Relaxed structures from a DFT study of N at the coincidence interface of Mo(110) with N-terminated TiN(111)

They can include metastable forms and reference structures, such as a clean host or a free molecule. Learned potentials proposed many of the starting structures, and made any amorphous part.

A periodic cell (Mo83N53Ti39), relaxed in r2SCAN with the first 40 atoms held:
175
Lattice="7.2762 2.5725 0 -1.819 12.8626 0 -0.2757 -3.5504 21.373" pbc="T T T"
Ti 0.015 -1.74 17.378
Ti 2.944 -1.738 17.407
Ti 1.447 0.794 17.412
Ti 4.363 0.821 17.388
Ti 2.827 3.326 17.446
Ti 5.783 3.336 17.439
Ti 4.052 11.103 17.44
Ti -0.108 3.313 17.484
Ti 4.223 5.902 17.507
Ti -0.28 8.522 17.497
Ti 1.272 5.947 17.57
Ti 2.655 8.497 17.606
Ti 5.615 8.504 17.551
N -0.018 -0.075 18.58
N 2.939 -0.001 18.638
N 1.364 2.379 18.619
N 4.292 2.438 18.578
N 1.493 -2.5 18.743
N 5.896 0.07 18.739
N 2.763 4.922 18.721
N 5.657 4.893 18.734
N -0.099 4.889 18.769
N 4.308 7.502 18.804
N 2.532 10.395 18.79
N 5.403 10.395 18.83
N 1.118 7.726 18.938
Mo 1.327 3.854 20.045
Mo 0.167 -1.526 20.117
Mo 2.932 -1.48 20.129
Mo 4.039 3.883 20.07
Mo 5.771 6.43 20.092
Mo 2.882 6.502 20.074
Mo -0.609 1.146 20.228
Mo 2.06 1.147 20.243
Mo 4.737 1.131 20.185
Mo -0.511 8.806 20.2
Mo 3.935 11.397 20.162
Mo 0.17 6.25 20.304
Mo 4.79 8.903 20.287
Mo 2.164 9.014 20.381
Mo 1.471 3.454 1.007
Mo 4.183 3.459 1.034
Mo 6.907 3.457 1.044
Mo 6.002 6.047 0.968
Mo 0.535 6.067 1.003
Mo 3.256 6.066 0.967
Mo 2.373 8.629 1.017
Mo 5.084 8.649 1.01
Mo 2.344 0.903 1.074
Mo -0.376 8.605 1.098
Mo -1.286 11.201 1.112
Mo 1.449 11.18 1.119
Mo 4.179 11.172 1.105
Mo 3.268 13.789 1.139
Mo -0.352 4.77 3.249
Mo 2.365 4.777 3.249
Mo 0.518 2.21 3.273
Mo 3.241 2.207 3.29
Mo 5.976 2.208 3.295
Mo 5.076 4.779 3.265
Mo 1.476 7.336 3.272
Mo 4.204 7.339 3.256
Mo 0.54 9.902 3.307
Mo 3.277 9.905 3.291
Mo 6.013 9.9 3.284
Mo -0.39 12.488 3.293
Mo 2.341 12.486 3.312
Mo 5.075 12.481 3.317
Mo 2.352 0.918 5.497
Mo 1.47 3.507 5.498
Mo 4.184 3.509 5.488
Mo 6.914 3.497 5.48
Mo 0.555 6.054 5.492
Mo 3.29 6.072 5.494
Mo 6.017 6.073 5.509
Mo -0.398 8.636 5.484
Mo 2.362 8.627 5.49
Mo 5.099 8.634 5.485
Mo -1.3 11.192 5.492
Mo 1.423 11.193 5.498
Mo 4.159 11.193 5.501
Mo 3.255 13.763 5.5
Mo 1.379 -0.41 7.713
Mo 0.628 2.241 7.742
Mo 3.281 2.195 7.703
Mo 5.968 2.16 7.69
Mo -0.28 4.824 7.718
Mo 5.247 4.786 7.738
Mo -1.293 7.329 7.749
Mo 1.373 7.438 7.688
Mo 3.23 9.912 7.731
Mo 2.274 12.448 7.741
Mo 2.529 4.861 7.775
Mo 4.242 7.37 7.772
Mo 0.461 9.901 7.75
Mo 5.01 12.437 7.752
N 2.734 6.625 8.974
Mo 4.576 0.789 10.05
Mo 1.091 5.817 9.997
Mo -0.241 8.452 10.026
Mo 2.659 8.548 9.997
Mo 1.291 11.046 10.011
Mo 4.176 11.02 10.021
Mo -1.584 11.061 10.006
Mo 1.589 0.744 10.068
Mo -0.12 3.307 10.068
Mo 2.825 3.289 10.067
Mo 5.84 3.261 10.074
Mo 4.312 5.757 10.067
Mo 5.57 8.439 10.064
N 0.075 -0.06 11.297
N 3.054 -0.073 11.292
N 1.374 2.514 11.335
N 4.338 2.53 11.316
N 2.715 5.074 11.316
N 1.228 7.591 11.314
N 4.122 7.6 11.328
N -0.196 10.185 11.311
N 2.701 10.184 11.33
N 5.602 10.172 11.34
N 4.174 12.771 11.291
N -0.235 5.042 11.375
N 5.745 5.037 11.377
Ti 1.526 -0.933 12.525
Ti 5.854 1.65 12.52
Ti 2.899 1.659 12.546
Ti 2.647 11.9 12.537
Ti -0.069 1.67 12.571
Ti 1.328 4.213 12.61
Ti 4.252 4.224 12.591
Ti -0.194 6.773 12.621
Ti 2.724 6.766 12.588
Ti 5.657 6.783 12.623
Ti -1.706 9.335 12.57
Ti 1.222 9.327 12.596
Ti 4.16 9.317 12.612
N 0.068 -1.802 13.734
N 1.459 0.773 13.729
N 4.404 0.771 13.721
N 5.783 3.345 13.746
N -0.119 3.353 13.8
N 2.828 3.351 13.768
N 1.273 5.924 13.812
N 4.209 5.922 13.803
N -0.233 8.477 13.798
N 2.691 8.477 13.808
N 5.616 8.485 13.822
N 4.11 11.049 13.777
N 1.183 11.055 13.757
Ti 0.013 -0.092 14.983
Ti 2.951 -0.093 14.986
Ti 5.878 -0.095 15.001
Ti 1.389 2.478 14.988
Ti 4.334 2.492 14.98
Ti 5.713 5.043 15.009
Ti 2.763 5.051 15.032
Ti -0.28 10.19 15.021
Ti 2.655 10.193 15.049
Ti -0.179 5.046 15.066
Ti 1.241 7.622 15.095
Ti 4.159 7.622 15.089
Ti 5.588 10.197 15.062
N 1.487 -0.931 16.187
N 4.421 -0.929 16.216
N -0.064 1.628 16.21
N 2.883 1.635 16.186
N 5.821 1.643 16.177
N 4.267 4.201 16.239
N -1.74 9.353 16.248
N 1.316 4.203 16.283
N -0.21 6.767 16.338
N 2.719 6.769 16.343
N 5.658 6.766 16.306
N 1.205 9.344 16.3
N 4.126 9.338 16.334

A periodic cell (Mo83N53Ti39), relaxed in r2SCAN with the first 40 atoms held:
175
Lattice="7.2762 2.5725 0 -1.819 12.8626 0 -0.2757 -3.5504 21.373" pbc="T T T"
Ti 0.015 -1.74 17.378
Ti 2.944 -1.738 17.407
Ti 1.447 0.794 17.412
Ti 4.363 0.821 17.388
Ti 2.827 3.326 17.446
Ti 5.783 3.336 17.439
Ti 4.052 11.103 17.44
Ti -0.108 3.313 17.484
Ti 4.223 5.902 17.507
Ti -0.28 8.522 17.497
Ti 1.272 5.947 17.57
Ti 2.655 8.497 17.606
Ti 5.615 8.504 17.551
N -0.018 -0.075 18.58
N 2.939 -0.001 18.638
N 1.364 2.379 18.619
N 4.292 2.438 18.578
N 1.493 -2.5 18.743
N 5.896 0.07 18.739
N 2.763 4.922 18.721
N 5.657 4.893 18.734
N -0.099 4.889 18.769
N 4.308 7.502 18.804
N 2.532 10.395 18.79
N 5.403 10.395 18.83
N 1.118 7.726 18.938
Mo 1.327 3.854 20.045
Mo 0.167 -1.526 20.117
Mo 2.932 -1.48 20.129
Mo 4.039 3.883 20.07
Mo 5.771 6.43 20.092
Mo 2.882 6.502 20.074
Mo -0.609 1.146 20.228
Mo 2.06 1.147 20.243
Mo 4.737 1.131 20.185
Mo -0.511 8.806 20.2
Mo 3.935 11.397 20.162
Mo 0.17 6.25 20.304
Mo 4.79 8.903 20.287
Mo 2.164 9.014 20.381
Mo 1.482 3.451 1.008
Mo 4.197 3.455 1.034
Mo 6.919 3.454 1.046
Mo 6.014 6.043 0.968
Mo 0.547 6.066 1
Mo 3.267 6.063 0.968
Mo 2.385 8.629 1.015
Mo 5.095 8.646 1.013
Mo 2.355 0.901 1.075
Mo -0.363 8.601 1.097
Mo -1.273 11.198 1.111
Mo 1.462 11.177 1.122
Mo 4.194 11.17 1.101
Mo 3.284 13.785 1.143
Mo -0.328 4.768 3.249
Mo 2.389 4.774 3.247
Mo 0.543 2.207 3.274
Mo 3.266 2.207 3.291
Mo 6.002 2.203 3.296
Mo 5.099 4.773 3.262
Mo 1.498 7.334 3.271
Mo 4.223 7.338 3.255
Mo 0.561 9.899 3.305
Mo 3.3 9.9 3.296
Mo 6.033 9.9 3.281
Mo -0.365 12.485 3.3
Mo 2.367 12.483 3.309
Mo 5.103 12.477 3.323
Mo 2.396 0.916 5.491
Mo 1.497 3.503 5.5
Mo 4.23 3.51 5.487
Mo 6.943 3.498 5.493
Mo 0.592 6.069 5.478
Mo 3.32 6.06 5.498
Mo 6.051 6.073 5.495
Mo -0.346 8.622 5.504
Mo 2.376 8.632 5.481
Mo 5.131 8.63 5.486
Mo -1.261 11.182 5.498
Mo 1.463 11.186 5.499
Mo 4.19 11.19 5.504
Mo 3.292 13.768 5.503
Mo 1.44 -0.432 7.702
Mo 0.726 2.185 7.742
Mo 3.354 2.214 7.722
Mo 6.019 2.176 7.692
Mo 2.511 4.825 7.72
Mo 1.503 7.345 7.74
Mo -1.248 7.35 7.729
Mo 4.183 7.434 7.696
Mo 2.322 12.444 7.733
Mo -0.222 4.808 7.753
Mo 5.312 4.859 7.774
Mo 0.526 9.866 7.757
Mo 3.264 9.901 7.752
Mo 5.048 12.447 7.754
N 5.588 6.639 8.972
Mo 3.977 5.83 10.011
Mo 2.64 8.447 10.029
Mo -0.221 8.45 10.029
Mo 5.538 8.555 9.995
Mo 4.171 11.038 10.019
Mo -1.606 11.084 10.034
Mo 1.302 11.055 10.009
Mo 1.534 0.705 10.07
Mo 4.542 0.771 10.053
Mo -0.064 3.209 10.064
Mo 2.81 3.31 10.065
Mo 5.791 3.291 10.071
Mo 1.182 5.879 10.066
N 3.025 -0.068 11.294
N 0.022 -0.043 11.306
N 4.316 2.526 11.319
N -0.258 5.049 11.332
N 5.631 5.09 11.306
N 1.218 7.606 11.348
N 4.125 7.605 11.318
N -0.202 10.193 11.307
N 2.696 10.176 11.322
N 5.593 10.185 11.34
N 4.158 12.777 11.297
N 1.388 2.483 11.355
N 2.665 5.053 11.379
Ti 1.505 -0.927 12.522
Ti 5.834 1.645 12.525
Ti 2.864 1.672 12.549
Ti 2.626 11.92 12.535
Ti -0.096 1.66 12.573
Ti 1.296 4.226 12.608
Ti 4.253 4.223 12.599
Ti -0.206 6.749 12.619
Ti 2.716 6.782 12.623
Ti 5.632 6.769 12.584
Ti -1.714 9.323 12.565
Ti 1.212 9.339 12.594
Ti 4.133 9.332 12.608
N 0.055 -1.803 13.731
N 1.443 0.773 13.731
N 4.387 0.777 13.726
N 5.763 3.348 13.743
N -0.139 3.353 13.786
N 2.809 3.352 13.776
N 1.257 5.924 13.822
N 4.193 5.928 13.805
N -0.246 8.479 13.796
N 2.679 8.482 13.814
N 5.604 8.489 13.812
N 1.17 11.057 13.754
N 4.101 11.052 13.777
Ti -0.006 -0.079 14.974
Ti 2.947 -0.097 14.987
Ti 5.871 -0.096 15.001
Ti 1.369 2.471 14.988
Ti 4.332 2.492 14.986
Ti 2.745 5.048 15.03
Ti 5.695 5.055 15.004
Ti -0.291 10.197 15.024
Ti 2.649 10.188 15.048
Ti -0.191 5.043 15.068
Ti 1.227 7.626 15.091
Ti 4.157 7.628 15.087
Ti 5.584 10.201 15.074
N 1.477 -0.926 16.184
N 4.417 -0.93 16.216
N -0.075 1.63 16.211
N 2.876 1.636 16.183
N 5.818 1.642 16.179
N 4.259 4.201 16.239
N -1.743 9.355 16.249
N 1.31 4.202 16.283
N -0.213 6.767 16.338
N 2.717 6.769 16.34
N 5.652 6.768 16.308
N 1.2 9.347 16.299
N 4.122 9.339 16.335

A periodic cell (Mo83N53Ti39), relaxed in r2SCAN with the first 40 atoms held:
175
Lattice="7.2762 2.5725 0 -1.819 12.8626 0 -0.2757 -3.5504 21.373" pbc="T T T"
Ti 0.015 -1.74 17.378
Ti 2.944 -1.738 17.407
Ti 1.447 0.794 17.412
Ti 4.363 0.821 17.388
Ti 2.827 3.326 17.446
Ti 5.783 3.336 17.439
Ti 4.052 11.103 17.44
Ti -0.108 3.313 17.484
Ti 4.223 5.902 17.507
Ti -0.28 8.522 17.497
Ti 1.272 5.947 17.57
Ti 2.655 8.497 17.606
Ti 5.615 8.504 17.551
N -0.018 -0.075 18.58
N 2.939 -0.001 18.638
N 1.364 2.379 18.619
N 4.292 2.438 18.578
N 1.493 -2.5 18.743
N 5.896 0.07 18.739
N 2.763 4.922 18.721
N 5.657 4.893 18.734
N -0.099 4.889 18.769
N 4.308 7.502 18.804
N 2.532 10.395 18.79
N 5.403 10.395 18.83
N 1.118 7.726 18.938
Mo 1.327 3.854 20.045
Mo 0.167 -1.526 20.117
Mo 2.932 -1.48 20.129
Mo 4.039 3.883 20.07
Mo 5.771 6.43 20.092
Mo 2.882 6.502 20.074
Mo -0.609 1.146 20.228
Mo 2.06 1.147 20.243
Mo 4.737 1.131 20.185
Mo -0.511 8.806 20.2
Mo 3.935 11.397 20.162
Mo 0.17 6.25 20.304
Mo 4.79 8.903 20.287
Mo 2.164 9.014 20.381
Mo 1.456 3.458 1.007
Mo 4.169 3.462 1.032
Mo 6.892 3.461 1.043
Mo 0.521 6.072 1.002
Mo 3.242 6.07 0.968
Mo 5.988 6.051 0.967
Mo 2.359 8.632 1.016
Mo 5.068 8.651 1.012
Mo 2.326 0.907 1.07
Mo -0.393 8.607 1.1
Mo -1.302 11.204 1.109
Mo 1.432 11.181 1.123
Mo 4.163 11.175 1.106
Mo 3.253 13.792 1.14
Mo -0.38 4.774 3.249
Mo 0.489 2.211 3.273
Mo 3.209 2.212 3.288
Mo 5.946 2.211 3.287
Mo 2.336 4.783 3.253
Mo 5.046 4.782 3.263
Mo 1.45 7.335 3.274
Mo 4.175 7.342 3.255
Mo 0.513 9.906 3.305
Mo 3.249 9.903 3.294
Mo 5.986 9.903 3.284
Mo -0.421 12.491 3.296
Mo 2.306 12.491 3.306
Mo 5.049 12.483 3.319
Mo 2.307 0.914 5.495
Mo 5.026 0.909 5.492
Mo 1.415 3.511 5.496
Mo 4.148 3.508 5.472
Mo 6.866 3.498 5.487
Mo 0.52 6.067 5.489
Mo 3.247 6.071 5.511
Mo 5.981 6.076 5.507
Mo -0.417 8.629 5.499
Mo 2.323 8.629 5.494
Mo 5.056 8.623 5.492
Mo -1.347 11.198 5.491
Mo 1.384 11.196 5.497
Mo 4.096 11.212 5.476
Mo 1.318 -0.411 7.722
Mo 0.535 2.218 7.724
Mo 3.213 2.18 7.694
Mo 5.895 2.178 7.694
Mo 2.466 4.803 7.733
Mo 5.148 4.829 7.742
Mo 4.197 7.386 7.724
Mo 0.424 9.905 7.735
Mo 5.827 10.01 7.682
Mo 2.218 12.437 7.742
Mo 4.932 12.475 7.747
Mo -0.268 4.86 7.778
Mo 1.424 7.36 7.785
Mo 3.174 9.89 7.753
N -0.121 6.617 8.974
Mo 4.606 0.775 10.015
Mo 5.487 8.379 9.99
Mo -0.222 8.544 9.997
Mo 1.29 11.026 10.015
Mo 4.153 11.027 10.021
Mo -1.596 11.054 10.004
Mo 1.634 0.767 10.065
Mo -0.112 3.29 10.071
Mo 2.877 3.258 10.079
Mo 5.893 3.296 10.074
Mo 1.414 5.737 10.075
Mo 4.242 5.869 10.074
Mo 2.689 8.434 10.06
N 0.109 -0.061 11.29
N 3.077 -0.082 11.283
N 1.39 2.521 11.331
N 4.396 2.515 11.309
N -0.197 5.059 11.324
N 1.229 7.585 11.324
N -0.194 10.189 11.319
N 2.706 10.171 11.331
N 5.61 10.155 11.305
N 4.18 12.767 11.296
N 2.831 5.021 11.398
N 5.723 5.07 11.351
N 4.147 7.603 11.371
Ti 1.544 -0.951 12.523
Ti 5.875 1.644 12.525
Ti 2.921 1.661 12.534
Ti 2.657 11.914 12.544
Ti -0.033 1.659 12.571
Ti 1.327 4.213 12.604
Ti 4.277 4.234 12.593
Ti -0.189 6.755 12.588
Ti 2.747 6.779 12.631
Ti 5.683 6.771 12.622
Ti -1.694 9.321 12.57
Ti 1.249 9.315 12.602
Ti 4.168 9.341 12.61
N 0.081 -1.805 13.738
N 1.476 0.767 13.722
N 4.416 0.773 13.723
N 5.801 3.344 13.743
N 2.848 3.346 13.771
N -0.103 3.354 13.793
N 1.287 5.918 13.811
N 4.227 5.922 13.819
N -0.222 8.473 13.793
N 2.701 8.474 13.819
N 5.63 8.487 13.815
N 4.123 11.047 13.778
N 1.191 11.052 13.756
Ti 0.019 -0.085 14.982
Ti 2.958 -0.092 14.985
Ti 5.889 -0.101 14.997
Ti 1.392 2.475 14.983
Ti 4.355 2.478 14.99
Ti 2.779 5.042 15.038
Ti 5.732 5.048 15.009
Ti -0.275 10.194 15.022
Ti 2.66 10.187 15.04
Ti -0.161 5.049 15.07
Ti 1.241 7.618 15.096
Ti 4.171 7.625 15.088
Ti 5.6 10.195 15.067
N 1.492 -0.93 16.186
N 4.424 -0.93 16.214
N -0.056 1.627 16.213
N 2.887 1.636 16.183
N 5.832 1.638 16.179
N 4.277 4.198 16.239
N -1.734 9.352 16.248
N 1.324 4.203 16.283
N -0.208 6.767 16.341
N 2.725 6.768 16.341
N 5.664 6.768 16.307
N 1.209 9.344 16.3
N 4.13 9.339 16.336

A periodic cell (Mo83N53Ti39), relaxed in r2SCAN with the first 40 atoms held:
175
Lattice="7.2762 2.5725 0 -1.819 12.8626 0 -0.2757 -3.5504 21.373" pbc="T T T"
Ti 0.015 -1.74 17.378
Ti 2.944 -1.738 17.407
Ti 1.447 0.794 17.412
Ti 4.363 0.821 17.388
Ti 2.827 3.326 17.446
Ti 5.783 3.336 17.439
Ti 4.052 11.103 17.44
Ti -0.108 3.313 17.484
Ti 4.223 5.902 17.507
Ti -0.28 8.522 17.497
Ti 1.272 5.947 17.57
Ti 2.655 8.497 17.606
Ti 5.615 8.504 17.551
N -0.018 -0.075 18.58
N 2.939 -0.001 18.638
N 1.364 2.379 18.619
N 4.292 2.438 18.578
N 1.493 -2.5 18.743
N 5.896 0.07 18.739
N 2.763 4.922 18.721
N 5.657 4.893 18.734
N -0.099 4.889 18.769
N 4.308 7.502 18.804
N 2.532 10.395 18.79
N 5.403 10.395 18.83
N 1.118 7.726 18.938
Mo 1.327 3.854 20.045
Mo 0.167 -1.526 20.117
Mo 2.932 -1.48 20.129
Mo 4.039 3.883 20.07
Mo 5.771 6.43 20.092
Mo 2.882 6.502 20.074
Mo -0.609 1.146 20.228
Mo 2.06 1.147 20.243
Mo 4.737 1.131 20.185
Mo -0.511 8.806 20.2
Mo 3.935 11.397 20.162
Mo 0.17 6.25 20.304
Mo 4.79 8.903 20.287
Mo 2.164 9.014 20.381
Mo 1.459 3.435 1
Mo 4.175 3.44 1.026
Mo 6.898 3.438 1.038
Mo 5.989 6.03 0.96
Mo 0.523 6.052 1
Mo 3.244 6.051 0.965
Mo 2.367 8.61 1.011
Mo 5.073 8.632 1.01
Mo 2.335 0.882 1.068
Mo -0.384 8.586 1.096
Mo 4.175 11.149 1.099
Mo -1.293 11.179 1.11
Mo 1.444 11.158 1.118
Mo 3.263 13.767 1.139
Mo -0.379 4.741 3.241
Mo 2.335 4.743 3.243
Mo 0.485 2.176 3.251
Mo 3.212 2.171 3.272
Mo 5.954 2.168 3.288
Mo 5.051 4.747 3.254
Mo 1.458 7.303 3.272
Mo 4.181 7.309 3.252
Mo 0.533 9.858 3.303
Mo 3.266 9.867 3.298
Mo 6 9.867 3.285
Mo -0.409 12.444 3.288
Mo 2.33 12.437 3.3
Mo 5.066 12.439 3.321
Mo 2.295 0.848 5.442
Mo 6.863 3.44 5.478
Mo 1.402 3.461 5.468
Mo 4.129 3.451 5.462
Mo 0.518 6.014 5.491
Mo 3.241 6.019 5.49
Mo 5.962 6.02 5.496
Mo -0.388 8.58 5.513
Mo 2.345 8.581 5.5
Mo 5.072 8.588 5.495
Mo -1.302 11.125 5.475
Mo 1.416 11.141 5.5
Mo 4.154 11.143 5.504
Mo 3.221 13.72 5.49
Mo 3.103 2.093 7.587
Mo 5.994 2.09 7.614
Mo 1.373 -0.456 7.714
Mo 0.475 2.148 7.715
Mo -0.343 4.78 7.716
Mo 2.366 4.809 7.717
Mo 5.078 4.776 7.719
Mo -1.264 7.306 7.75
Mo 1.483 7.329 7.739
Mo 4.213 7.341 7.728
Mo 2.275 12.383 7.71
Mo 0.501 9.848 7.763
Mo 3.26 9.865 7.761
Mo 5.022 12.423 7.752
N 4.51 2.602 8.938
Mo 4.55 0.843 10.021
Mo -0.207 8.456 10.032
Mo 2.679 8.453 10.043
Mo -1.569 11.086 10.037
Mo 1.292 11.067 10.02
Mo 4.182 11.064 10.023
Mo 1.538 0.727 10.058
Mo -0.089 3.305 10.07
Mo 2.925 3.372 10.09
Mo 5.877 3.409 10.125
Mo 1.231 5.878 10.057
Mo 4.176 5.911 10.077
Mo 5.591 8.454 10.053
N 0.068 -0.026 11.327
N 3.069 -0.041 11.272
N 1.425 2.552 11.307
N 2.73 5.081 11.344
N 1.236 7.608 11.344
N -0.194 10.19 11.315
N 2.705 10.188 11.32
N 5.602 10.189 11.333
N 4.142 12.802 11.283
N 4.381 2.55 11.427
N -0.204 5.066 11.354
N 5.722 5.116 11.351
N 4.151 7.634 11.361
Ti 1.542 -0.926 12.51
Ti 2.652 11.92 12.545
Ti -0.029 1.699 12.594
Ti 2.894 1.673 12.567
Ti 5.874 1.659 12.564
Ti 1.322 4.238 12.598
Ti 4.277 4.256 12.608
Ti -0.199 6.782 12.612
Ti 2.728 6.787 12.623
Ti 5.662 6.801 12.616
Ti -1.705 9.345 12.56
Ti 1.227 9.344 12.586
Ti 4.153 9.348 12.604
N 0.08 -1.793 13.739
N 1.465 0.781 13.736
N 4.41 0.786 13.731
N -0.113 3.38 13.801
N 2.835 3.372 13.773
N 5.793 3.37 13.756
N 1.275 5.941 13.818
N 4.217 5.947 13.816
N -0.231 8.489 13.795
N 2.692 8.491 13.811
N 5.621 8.504 13.817
N 1.185 11.065 13.754
N 4.118 11.062 13.776
Ti 0.018 -0.072 14.982
Ti 2.954 -0.08 14.983
Ti 5.88 -0.09 15.004
Ti 1.389 2.49 14.997
Ti 4.341 2.5 14.994
Ti 2.769 5.063 15.041
Ti 5.718 5.064 15.016
Ti -0.282 10.203 15.018
Ti 2.658 10.201 15.044
Ti -0.165 5.059 15.072
Ti 1.243 7.635 15.104
Ti 4.169 7.637 15.092
Ti 5.59 10.209 15.067
N 1.489 -0.925 16.188
N 4.42 -0.925 16.217
N -0.062 1.636 16.214
N 2.885 1.641 16.186
N 5.828 1.647 16.179
N 4.272 4.208 16.243
N 1.321 4.211 16.288
N -0.21 6.776 16.339
N 2.724 6.777 16.344
N 5.663 6.776 16.311
N 4.126 9.346 16.338
N -1.738 9.359 16.251
N 1.206 9.352 16.301

A periodic cell (Mo83N53Ti39), relaxed in r2SCAN with the first 40 atoms held:
175
Lattice="7.2762 2.5725 0 -1.819 12.8626 0 -0.2757 -3.5504 21.373" pbc="T T T"
Ti 0.015 -1.74 17.378
Ti 2.944 -1.738 17.407
Ti 1.447 0.794 17.412
Ti 4.363 0.821 17.388
Ti 2.827 3.326 17.446
Ti 5.783 3.336 17.439
Ti 4.052 11.103 17.44
Ti -0.108 3.313 17.484
Ti 4.223 5.902 17.507
Ti -0.28 8.522 17.497
Ti 1.272 5.947 17.57
Ti 2.655 8.497 17.606
Ti 5.615 8.504 17.551
N -0.018 -0.075 18.58
N 2.939 -0.001 18.638
N 1.364 2.379 18.619
N 4.292 2.438 18.578
N 1.493 -2.5 18.743
N 5.896 0.07 18.739
N 2.763 4.922 18.721
N 5.657 4.893 18.734
N -0.099 4.889 18.769
N 4.308 7.502 18.804
N 2.532 10.395 18.79
N 5.403 10.395 18.83
N 1.118 7.726 18.938
Mo 1.327 3.854 20.045
Mo 0.167 -1.526 20.117
Mo 2.932 -1.48 20.129
Mo 4.039 3.883 20.07
Mo 5.771 6.43 20.092
Mo 2.882 6.502 20.074
Mo -0.609 1.146 20.228
Mo 2.06 1.147 20.243
Mo 4.737 1.131 20.185
Mo -0.511 8.806 20.2
Mo 3.935 11.397 20.162
Mo 0.17 6.25 20.304
Mo 4.79 8.903 20.287
Mo 2.164 9.014 20.381
Mo 1.495 3.451 1.007
Mo 4.21 3.454 1.034
Mo 6.936 3.452 1.045
Mo 6.026 6.043 0.97
Mo 0.559 6.066 1.001
Mo 3.28 6.064 0.965
Mo 2.398 8.63 1.014
Mo 5.109 8.648 1.011
Mo 2.369 0.899 1.077
Mo -0.347 8.602 1.094
Mo -1.258 11.196 1.114
Mo 1.475 11.176 1.121
Mo 4.208 11.17 1.103
Mo 3.298 13.784 1.142
Mo 2.416 4.777 3.245
Mo 0.567 2.206 3.272
Mo 3.293 2.208 3.291
Mo 6.031 2.208 3.297
Mo -0.307 4.771 3.251
Mo 5.128 4.774 3.258
Mo 1.52 7.337 3.267
Mo 4.248 7.343 3.253
Mo 0.589 9.901 3.31
Mo 3.324 9.902 3.294
Mo 6.06 9.9 3.287
Mo -0.336 12.485 3.3
Mo 2.395 12.483 3.312
Mo 5.131 12.477 3.32
Mo -0.284 0.934 5.492
Mo 2.426 0.92 5.499
Mo 1.537 3.507 5.489
Mo 4.26 3.51 5.484
Mo 0.629 6.064 5.484
Mo 3.363 6.083 5.476
Mo 6.087 6.067 5.499
Mo -0.314 8.622 5.508
Mo 2.426 8.628 5.497
Mo 5.15 8.638 5.481
Mo -1.222 11.189 5.501
Mo 1.501 11.182 5.502
Mo 4.232 11.188 5.504
Mo 3.34 13.771 5.496
Mo 1.489 -0.403 7.705
Mo 3.468 2.157 7.725
Mo 6.089 2.193 7.701
Mo 2.601 4.819 7.737
Mo 5.304 4.828 7.728
Mo -0.275 4.867 7.697
Mo 1.551 7.369 7.72
Mo 4.303 7.365 7.732
Mo 2.38 12.426 7.718
Mo 5.095 12.448 7.748
Mo 0.806 2.286 7.777
Mo -1.207 7.339 7.753
Mo 0.558 9.883 7.761
Mo 3.324 9.875 7.758
N 1.17 4.088 8.967
Mo -0.403 3.277 10.027
Mo 1.148 5.994 9.987
Mo -0.226 8.467 10.027
Mo 2.661 8.455 10.036
Mo 5.525 8.451 10.031
Mo 4.181 11.049 10.016
Mo -1.63 11.079 10.038
Mo 1.288 11.082 10.029
Mo 1.492 0.735 10.085
Mo 4.493 0.726 10.055
Mo 2.845 3.224 10.058
Mo 5.765 3.313 10.065
Mo 4.083 5.891 10.068
N 2.985 -0.054 11.304
N -0.008 -0.041 11.309
N 1.277 2.537 11.298
N 4.318 2.499 11.329
N -0.25 5.053 11.321
N 2.647 5.068 11.329
N 1.211 7.619 11.347
N -0.212 10.2 11.308
N 2.693 10.191 11.32
N 5.591 10.177 11.331
N 4.137 12.784 11.299
N 5.572 5.062 11.38
N 4.115 7.617 11.35
Ti 1.487 -0.928 12.52
Ti 5.8 1.661 12.529
Ti 2.611 11.926 12.537
Ti -0.095 1.66 12.585
Ti 2.84 1.661 12.554
Ti 1.273 4.214 12.571
Ti 4.216 4.237 12.595
Ti -0.228 6.767 12.62
Ti 2.704 6.759 12.618
Ti 5.623 6.786 12.621
Ti -1.732 9.343 12.559
Ti 1.206 9.328 12.588
Ti 4.127 9.345 12.604
N 0.04 -1.795 13.734
N 1.423 0.776 13.73
N 4.373 0.778 13.728
N 1.158 11.059 13.75
N -0.155 3.36 13.788
N 2.788 3.352 13.764
N 5.743 3.35 13.752
N 1.247 5.927 13.812
N 4.178 5.929 13.816
N -0.255 8.485 13.796
N 2.668 8.485 13.811
N 5.594 8.494 13.818
N 4.091 11.055 13.774
Ti -0.009 -0.078 14.98
Ti 2.929 -0.086 14.98
Ti 5.868 -0.098 15.002
Ti 1.35 2.484 14.984
Ti 4.313 2.485 14.986
Ti 2.732 5.047 15.033
Ti 5.678 5.052 15.003
Ti -0.297 10.196 15.023
Ti -0.192 5.05 15.066
Ti 1.224 7.631 15.101
Ti 4.144 7.633 15.086
Ti 2.641 10.195 15.051
Ti 5.578 10.198 15.07
N 1.475 -0.928 16.187
N 4.407 -0.924 16.214
N -0.083 1.631 16.211
N 2.864 1.639 16.184
N 5.812 1.643 16.177
N 4.253 4.201 16.24
N -1.746 9.354 16.249
N 1.304 4.204 16.286
N -0.217 6.769 16.338
N 2.713 6.769 16.34
N 5.649 6.768 16.306
N 1.197 9.349 16.3
N 4.117 9.342 16.334
